Relaxed surfaces of HgAl4O7 (C2/c)

Miller indices refer to the conventional cell with roughly a = 12.8 Å, b = 8.9 Å, c = 5.4 Å, beta = 106.0°. A slab's termination, or an adsorbate's site, needn't be the most stable one. Unless it was free, the lattice is the bulk crystal's, which may come from another functional.

A (100) slab (16 Al, 4 Hg and 28 O atoms), relaxed in r2SCAN with the first 20 atoms held:
48
Lattice="5.4488 0 0 0 8.9482 0 0 0 26.3913" pbc="T T F"
Al 2.899 3.73 11.242
Al 0.175 5.218 11.242
Al 2.651 0.548 11.692
O 2.179 2.22 11.737
O 4.903 6.728 11.737
Al 5.376 8.4 11.692
O 4.552 3.931 11.774
O 1.828 5.017 11.774
O 0.419 0.202 13.196
Hg 0.419 2.613 13.196
Hg 3.143 6.335 13.196
O 3.143 8.746 13.196
O 1.734 3.931 14.617
O 4.459 5.017 14.617
Al 3.635 0.548 14.699
O 4.108 2.22 14.654
O 1.384 6.728 14.654
Al 0.911 8.4 14.699
Al 3.388 3.73 15.149
Al 0.663 5.218 15.149
O 3.568 4.993 7.461
Hg 4.4 6.868 7.761
O 5.375 8.54 8.345
O 2.703 0.62 8.399
O 5.051 2.331 8.498
Al 4.488 3.901 8.599
Al 2.052 5.157 8.693
O 2.117 6.836 8.657
Al 4.282 0.882 8.962
Al 1.589 8.439 8.973
O 0.348 4.911 9.355
O 2.973 3.941 9.541
O 4.202 0.451 10.766
O 1.441 8.57 10.769
O 2.121 0.378 15.622
O 4.809 8.497 15.625
O 0.589 5.007 16.85
O 3.214 4.038 17.036
Al 1.974 0.509 17.418
Al 4.729 8.067 17.43
O 1.446 2.112 17.734
Al 1.51 3.791 17.698
Al 4.523 5.047 17.792
O 3.96 6.617 17.893
O 3.636 0.409 18.047
O 0.859 8.329 17.992
Hg 4.611 2.08 18.63
O 5.443 3.955 18.93

A (100) slab (16 Al, 4 Hg and 28 O atoms), relaxed in r2SCAN with the first 20 atoms held:
48
Lattice="5.4488 0 0 0 8.9482 0 0 0 24.9698" pbc="T T F"
Al 4.538 0.548 10.271
O 4.065 2.22 10.316
O 1.341 6.728 10.316
Al 1.813 8.4 10.271
O 0.99 3.931 10.353
O 3.715 5.017 10.353
O 2.305 0.202 11.774
Hg 2.305 2.613 11.774
Hg 5.03 6.335 11.774
O 5.03 8.746 11.774
O 0.546 2.22 13.233
O 3.621 3.931 13.196
O 0.896 5.017 13.196
O 3.27 6.728 13.233
Al 0.073 0.548 13.278
Al 2.798 8.4 13.278
Al 5.274 3.73 13.728
Al 2.55 5.218 13.728
O 3.961 0.471 14.17
O 1.237 8.477 14.17
O 4.582 0.687 7.196
O 1.606 2.121 7.243
O 4.331 6.827 7.243
O 1.857 8.261 7.196
Al 0.793 0.591 7.561
Al 3.517 8.358 7.561
Al 1.145 3.59 7.75
Al 3.869 5.358 7.75
O 4.954 4.054 8.125
O 2.23 4.894 8.125
O 0.672 0.507 9.454
O 3.397 8.441 9.454
Al 4.771 3.698 9.914
Al 2.047 5.251 9.914
O 5.116 3.949 15.48
O 2.391 4.999 15.48
Al 3.884 0.764 15.93
Al 1.159 8.185 15.93
O 3.264 2.232 16.452
Al 3.432 3.957 16.52
Al 0.708 4.991 16.52
O 0.54 6.717 16.452
O 0.07 0.489 16.562
O 2.795 8.459 16.562
Hg 0.946 2.205 17.296
Hg 3.67 6.743 17.296
O 1.744 4.024 17.648
O 4.468 4.924 17.648

A (110) slab (16 Al, 4 Hg and 28 O atoms), relaxed in r2SCAN:
48
Lattice="5.4488 0 0 1.7811 7.5856 0 0 0 27.7917" pbc="T T F"
O 2.516 6.727 6.89
Al 3.997 7.239 7.444
O 5.254 6.144 7.632
O 5.503 2.933 7.802
Hg 3.907 4.086 8.186
Al 6.861 6.438 8.179
O 2.157 1.014 8.502
Al 0.495 1.844 9.096
O 2.236 5.107 9.124
O 4.887 0.35 9.173
Al 3.328 1.17 9.876
O 4.43 2.499 10.303
O 1.665 2.472 10.38
Al 1.838 4.214 10.59
O 2.951 0.107 11.225
O 5.754 4.834 11.256
Al 4.596 3.533 11.687
O 3.034 4.361 11.912
Al 5.577 6.441 12.093
Hg 1.329 1.15 12.453
O 1.771 6.781 12.592
O 5.099 2.623 13.081
Al 2.862 5.571 13.245
O 4.528 6.058 13.457
O 2.702 1.528 14.334
Al 4.368 2.015 14.547
O 2.131 4.962 14.711
O 5.459 0.805 15.199
Hg 5.901 6.436 15.339
Al 1.653 1.145 15.699
O 4.196 3.225 15.88
Al 2.633 4.053 16.105
O 1.476 2.752 16.536
O 4.279 7.479 16.567
Al 5.392 3.372 17.202
O 5.565 5.113 17.411
O 2.8 5.086 17.489
Al 3.902 6.415 17.916
O 2.343 7.236 18.619
O 4.994 2.479 18.668
Al 6.734 5.742 18.695
O 5.073 6.572 19.29
Al 0.369 1.148 19.612
Hg 3.323 3.5 19.605
O 1.727 4.652 19.99
O 1.976 1.441 20.16
Al 3.233 0.346 20.347
O 4.714 0.859 20.901

A (111) slab (24 Al, 6 Hg and 42 O atoms), relaxed in r2SCAN with the first 28 atoms held:
72
Lattice="7.7919 0 0 -3.8993 9.7267 0 0 0 27.0645" pbc="T T F"
Al 4.054 3.773 11.112
Hg -0.651 4.797 11.396
Hg 5.626 0.453 11.727
Al 0.922 1.477 12.012
O 4.965 2.667 12.113
O 2.84 4.443 12.263
Al 2.459 6.186 12.345
O -1.683 8.108 12.416
O 0.01 0.058 12.503
O 0.733 6.461 12.458
Al -0.13 7.773 13.232
Al -3.209 8.402 13.327
O 3.491 7.045 13.447
O 1.565 2.206 13.462
O -1.17 4.381 13.618
O 0.757 9.22 13.603
Al 5.53 3.024 13.737
Al 2.452 3.653 13.832
O 6.211 1.641 14.561
O 4.004 3.318 14.648
O 1.588 4.965 14.607
Al -0.137 5.24 14.72
O -0.519 6.983 14.802
O -2.644 8.759 14.952
Al 5.299 0.223 15.053
Hg 0.595 1.247 15.337
Hg 2.972 6.629 15.668
Al -1.732 7.653 15.953
Hg -1.846 8.396 7.89
O 5.026 6.441 8.122
O 3.256 0.387 8.292
O 1.467 7.965 8.3
O 0.816 1.634 8.552
O 6.37 3.523 8.6
Al -1.737 5.141 8.856
Al 0.912 9.49 8.888
Al 2.361 1.719 9.269
Al -0.622 2.175 9.324
O -0.281 5.924 9.517
O 5.934 0.881 9.567
O 3.276 3.081 9.744
Al 4.146 6.733 9.728
Al 1.006 7.075 9.714
O -2.881 8.23 10.036
O 4.918 5.231 10.397
O 0.173 8.565 10.412
O 2.559 6.646 10.544
O 2.206 0.882 10.925
Al -1.529 8.881 10.862
O -0.08 2.564 11.037
O 2.401 8.862 16.028
O 4.015 0.817 16.139
Al 3.851 2.545 16.202
O -0.238 4.78 16.521
O 2.148 2.861 16.652
O 5.195 6.195 16.667
O 5.203 3.196 17.029
Al -1.824 4.693 17.336
O -0.955 8.345 17.321
Al 1.315 4.351 17.351
O 0.287 0.819 17.498
O 2.602 5.502 17.548
Al 2.944 9.251 17.741
Al -0.039 9.707 17.795
Al 1.409 1.936 18.176
Al 4.059 6.285 18.209
O 5.405 0.066 18.512
O 3.743 7.903 18.465
O 2.965 1.313 18.773
O 0.855 3.461 18.764
O 5.087 4.985 18.942
Hg 4.167 3.03 19.174

A (31-1) slab (32 Al, 8 Hg and 56 O atoms), relaxed in r2SCAN:
96
Lattice="8.4257 0 0 -2.3798 10.2028 0 0 0 27.5836" pbc="T T F"
O 4.856 4.052 6.983
O 7.831 1.561 7.543
O 1.878 3.9 7.548
Hg 0.909 5.638 7.907
Hg 1.576 1.361 8.021
Al 3.527 3.681 8.021
O 0.157 7.695 7.997
Al 5.739 4.94 8.133
O 3.001 9.889 8.321
Al 7.081 0.214 8.405
O 5.727 6.698 8.387
Al 1.731 8.522 8.49
O 3.57 1.971 8.601
O 2.763 7.185 8.589
O 6.075 9.403 8.586
O 7.249 4.37 8.655
Al -1.474 7.923 8.766
Al 7.643 2.734 8.873
O 4.24 4.829 9.331
Al 4.168 6.636 9.362
Al 4.552 0.83 9.529
O 6.405 1.62 9.717
O 0.971 9.567 9.691
O 0.643 2.479 9.804
O -1.122 7.785 10.535
O 4.526 7.406 10.877
O 1.274 5.143 11.018
Al 0.16 8.876 11.11
Al 0.969 3.438 11.195
O 4.621 0.979 11.32
Al 6.413 1.822 11.639
Al 6.056 7.191 11.721
Hg 3.976 4.56 11.856
O 1.955 0.102 11.974
O 2.472 2.887 11.962
O -0.625 3.107 11.989
O 1.27 7.915 12.039
O 7.231 0.354 12.185
O 6.03 5.511 12.193
Hg 3.303 8.9 12.273
Al 3.207 1.37 12.354
Al 1.307 6.169 12.4
O 5.495 2.847 12.818
Al -2.008 10.113 12.858
O 6.292 8.357 13.005
Al 6.996 4.307 13.053
O 2.86 6.044 13.242
O 0.031 5.485 13.51
O 3.643 1.255 14.073
O 0.814 0.695 14.341
Al 5.104 2.433 14.53
O 3.428 8.586 14.579
Al 3.303 6.83 14.726
O 6.605 3.892 14.765
Al 2.367 0.571 15.184
Al 0.467 5.37 15.229
Hg 6.417 8.042 15.31
O 6.07 1.228 15.391
O 4.868 6.385 15.399
O 0.024 9.027 15.545
O 4.3 3.632 15.595
O 1.202 3.852 15.622
O 1.719 6.638 15.61
Hg -0.302 2.18 15.728
Al 5.687 4.918 15.944
Al 3.664 9.751 15.863
O -0.946 5.761 16.264
Al 2.705 3.302 16.389
Al 1.135 8.067 16.473
O 2.4 1.597 16.565
O 5.195 9.536 16.707
O 2.416 9.157 17.049
O 3.031 4.26 17.78
O 5.695 5.12 17.867
O 0.323 7.375 17.892
Al -0.878 5.909 18.055
Al 7.932 0.104 18.221
O 7.86 1.91 18.253
Al 4.457 4.006 18.71
Al 2.769 9.019 18.817
O 4.851 2.369 18.928
O 0.104 4.769 18.983
O 3.645 7.54 18.998
O -1.468 9.757 18.995
Al -0.437 8.421 19.094
O 6.373 0.042 19.196
Al 5.019 6.526 19.178
O 6.719 7.053 19.262
Al 6.361 1.8 19.451
Al 0.147 3.059 19.562
Hg 2.098 5.378 19.563
O 1.137 9.248 19.587
Hg 2.765 1.101 19.677
O 1.796 2.84 20.036
O 4.269 5.178 20.04
O 7.244 2.688 20.601
